Relaxed crystal structures

Zn4FeO5 (Aem2), relaxed in r2SCAN+U:
{"group": "Aem2", "cell": {"a": 5.831, "b": 16.418, "c": 5.181}, "sites": [["Fe", "4c", 0.1551, 0.25, 0], ["Zn", "8d", 0.6604, 0.1505, 0.0047], ["Zn", "8d", 0.1678, 0.0573, 0.0011], ["O", "4c", 0.172, 0.25, 0.4008], ["O", "8d", 0.6596, 0.1513, 0.3877], ["O", "8d", 0.1685, 0.0572, 0.3818]]}

Sr2Fe6O11 (P1), relaxed in r2SCAN+U:
{"group": "P1", "cell": {"a": 5.147, "b": 5.188, "c": 11.368, "alpha": 78.35, "beta": 90.25, "gamma": 119.61}, "sites": [["Sr", "1a", 0.585, 0.179, 0.284], ["Sr", "1a", 0.4224, 0.8448, 0.6974], ["Fe", "1a", 0.3716, 0.6714, 0.0043], ["Fe", "1a", 0.7135, 0.3529, -0.0234], ["Fe", "1a", 1.0025, 0.9298, 0.1347], ["Fe", "1a", 0.8108, 0.7101, 0.452], ["Fe", "1a", 0.1149, 0.3155, 0.5292], ["Fe", "1a", 0.0903, 0.1001, 0.8461], ["O", "1a", 0.3744, 0.9736, 0.0875], ["O", "1a", 0.9994, 0.298, 0.0952], ["O", "1a", 0.6661, 0.598, 0.0954], ["O", "1a", 0.0806, 0.7263, 0.8915], ["O", "1a", 0.7187, 0.0669, 0.8835], ["O", "1a", 0.4161, 0.4361, 0.8893], ["O", "1a", 0.0194, 0.8393, 0.2994], ["O", "1a", 0.0318, 0.6077, 0.5603], ["O", "1a", 0.7513, 0.0136, 0.4906], ["O", "1a", 0.4358, 0.419, 0.4206], ["O", "1a", 0.1993, 0.1878, 0.6818]]}

Fe2Rh3O8 (C2/m), relaxed in r2SCAN+U:
{"group": "C2/m", "cell": {"a": 12.339, "b": 3.132, "c": 9.663, "beta": 125.54}, "sites": [["Rh", "2a", 0, 0, 0], ["Rh", "4i", 0.2384, 0, 0.6291], ["Fe", "4i", 0.4521, 0, 0.2726], ["O", "4i", 0.644, 0, 0.4567], ["O", "4i", 0.1695, 0, 0.221], ["O", "4i", 0.4393, 0, 0.0719], ["O", "4i", 0.8898, 0, 0.3049]]}

Mn3Fe2O8 (C2/m), relaxed in r2SCAN+U:
{"group": "C2/m", "cell": {"a": 13.233, "b": 2.946, "c": 9.767, "beta": 127.9}, "sites": [["Mn", "2a", 0, 0, 0], ["Mn", "4i", 0.237, 0, 0.6381], ["Fe", "4i", 0.4647, 0, 0.2807], ["O", "4i", 0.6451, 0, 0.4717], ["O", "4i", 0.1644, 0, 0.2154], ["O", "4i", 0.4533, 0, 0.0767], ["O", "4i", 0.891, 0, 0.295]]}

Mn3Fe2O8 (C2/m), relaxed in PBE+U:
{"group": "C2/m", "cell": {"a": 13.529, "b": 2.981, "c": 9.92, "beta": 128.21}, "sites": [["Mn", "2a", 0, 0, 0], ["Mn", "4i", 0.2365, 0, 0.64], ["Fe", "4i", 0.4666, 0, 0.2817], ["O", "4i", 0.6454, 0, 0.4743], ["O", "4i", 0.1665, 0, 0.2127], ["O", "4i", 0.4571, 0, 0.0804], ["O", "4i", 0.8939, 0, 0.2935]]}

Fe3O(BO3)2 (P-1), relaxed in r2SCAN+U:
{"group": "P-1", "cell": {"a": 4.792, "b": 4.829, "c": 8.141, "alpha": 90.75, "beta": 106.56, "gamma": 119.64}, "sites": [["Fe", "1a", 0, 0, 0], ["Fe", "2i", 0.1542, 0.5771, 0.7314], ["B", "2i", 0.4472, 0.7252, 0.171], ["O", "1g", 0, 0.5, 0.5], ["O", "2i", 0.1644, 0.7339, 0.1699], ["O", "2i", 0.2647, 0.9964, 0.8316], ["O", "2i", 0.4403, 0.4377, 0.1712]]}

Fe4O(BO3)3 (P1), relaxed in r2SCAN+U:
{"group": "P1", "cell": {"a": 4.718, "b": 4.72, "c": 10.26, "alpha": 89.7, "beta": 88.04, "gamma": 60.06}, "sites": [["Fe", "1a", 0, 0, 0], ["Fe", "1a", 0.0672, 0.9746, 0.3435], ["Fe", "1a", 0.3529, 0.3257, 0.788], ["Fe", "1a", 0.7085, 0.65, 0.5559], ["B", "1a", 0.0293, 0.9884, 0.6794], ["B", "1a", 0.3842, 0.314, 0.4468], ["B", "1a", 0.6746, 0.6634, 0.9141], ["O", "1a", 0.0287, 0.2812, 0.6812], ["O", "1a", 0.0836, 0.5936, 0.4455], ["O", "1a", 0.3217, 0.6966, 0.6812], ["O", "1a", 0.3957, 0.9653, 0.916], ["O", "1a", 0.4033, 0.0136, 0.4454], ["O", "1a", 0.651, 0.3847, 0.9163], ["O", "1a", 0.6627, 0.3359, 0.4459], ["O", "1a", 0.7368, 0.9879, 0.6811], ["O", "1a", 0.9764, 0.6402, 0.9162], ["O", "1a", 0.9872, 0.0044, 0.1692]]}

Fe5O4(BO3)2 (P1), relaxed in r2SCAN+U:
{"group": "P1", "cell": {"a": 4.878, "b": 4.892, "c": 10.133, "alpha": 89.77, "beta": 89.05, "gamma": 60.44}, "sites": [["Fe", "1a", 0, 0, 0], ["Fe", "1a", 0.0053, 0.0045, 0.6501], ["Fe", "1a", 0.3254, 0.3334, 0.1976], ["Fe", "1a", 0.659, 0.6677, 0.1691], ["Fe", "1a", 0.6694, 0.6731, 0.4606], ["B", "1a", 0.3398, 0.3392, 0.5756], ["B", "1a", 0.9864, 0.0086, 0.314], ["O", "1a", 0.0045, 0.3418, 0.0846], ["O", "1a", 0.0077, 0.9959, 0.8239], ["O", "1a", 0.057, 0.342, 0.5771], ["O", "1a", 0.2797, 0.993, 0.3125], ["O", "1a", 0.3311, 0.6541, 0.0866], ["O", "1a", 0.3438, 0.6202, 0.5725], ["O", "1a", 0.6188, 0.0587, 0.5771], ["O", "1a", 0.6473, 0.0113, 0.0861], ["O", "1a", 0.7108, 0.3004, 0.3132], ["O", "1a", 0.9669, 0.7312, 0.3169]]}
